Relaxed structures from a DFT study of these cases:
- solid Ga(thf)Cl3; molecular crystal, 2 formula units per primitive cell
- gaseous Ga(thf)Cl3; 2 formula units per primitive cell

They can include metastable forms, forms that only their symmetry keeps from distorting, and reference structures, such as a clean host or a free molecule. Many lattices were held, and may come from another functional.

The crystal (GaC4H8OCl3), relaxed in rev-vdW-DF2 with the lattice free:
{"group": "P2_1/m", "cell": {"a": 6.122, "b": 10.575, "c": 6.926, "beta": 103.94}, "sites": [["C", "4f", 0.3545, 0.1382, 0.2795], ["C", "4f", 0.4463, 0.6765, 0.5525], ["Cl", "2e", 0.2314, 0.75, 0.004], ["Cl", "4f", 0.146, 0.0779, 0.7536], ["Ga", "2e", 0.0797, 0.25, 0.8994], ["H", "4f", 0.1994, 0.1225, 0.3307], ["H", "4f", 0.2881, 0.6403, 0.5797], ["H", "4f", 0.385, 0.0582, 0.1883], ["H", "4f", 0.4659, 0.6385, 0.4099], ["O", "2e", 0.3183, 0.25, 0.1473]]}

A free molecule (4 C, 3 Cl, 1 Ga, 8 H and 1 O atoms), relaxed in rev-vdW-DF2:
17
pbc="F F F"
H -0.238 1.752 1.102
H -0.069 0.087 1.768
H -0.08 -1.126 -1.751
H 0.033 -1.77 -0.073
H 1.954 1.654 0.09
H 2.267 0.457 1.363
H 2.044 0.006 -1.544
H 2.36 -1.239 -0.318
Cl -2.686 -1.522 1.387
Cl -3.022 -0.631 -2.152
Cl -3.166 1.986 0.442
O -0.552 0.229 -0.261
C 0.16 0.749 0.915
C 0.251 -0.911 -0.729
C 1.628 0.689 0.5
C 1.689 -0.415 -0.594
Ga -2.573 0.003 -0.145

A free molecule (4 C, 3 Cl, 1 Ga, 8 H and 1 O atoms), relaxed in rev-vdW-DF2:
17
pbc="F F F"
H -0.662 0.844 1.906
H -1.509 -0.367 0.876
H 1.991 0.47 -0.54
H 0.825 -0.12 -1.776
H 1.351 -0.548 2.005
H 0.096 -1.816 2.011
H 1.943 -1.911 0.025
H 0.225 -2.048 -0.444
Cl -0.06 2.749 -2.616
Cl -2.527 2.779 0.135
Cl -2.3 -0.1 -2.122
O -0.014 0.765 -0.068
C -0.533 0.075 1.135
C 1.043 -0.063 -0.702
C 0.515 -0.981 1.434
C 0.974 -1.393 0.028
Ga -1.359 1.665 -1.288
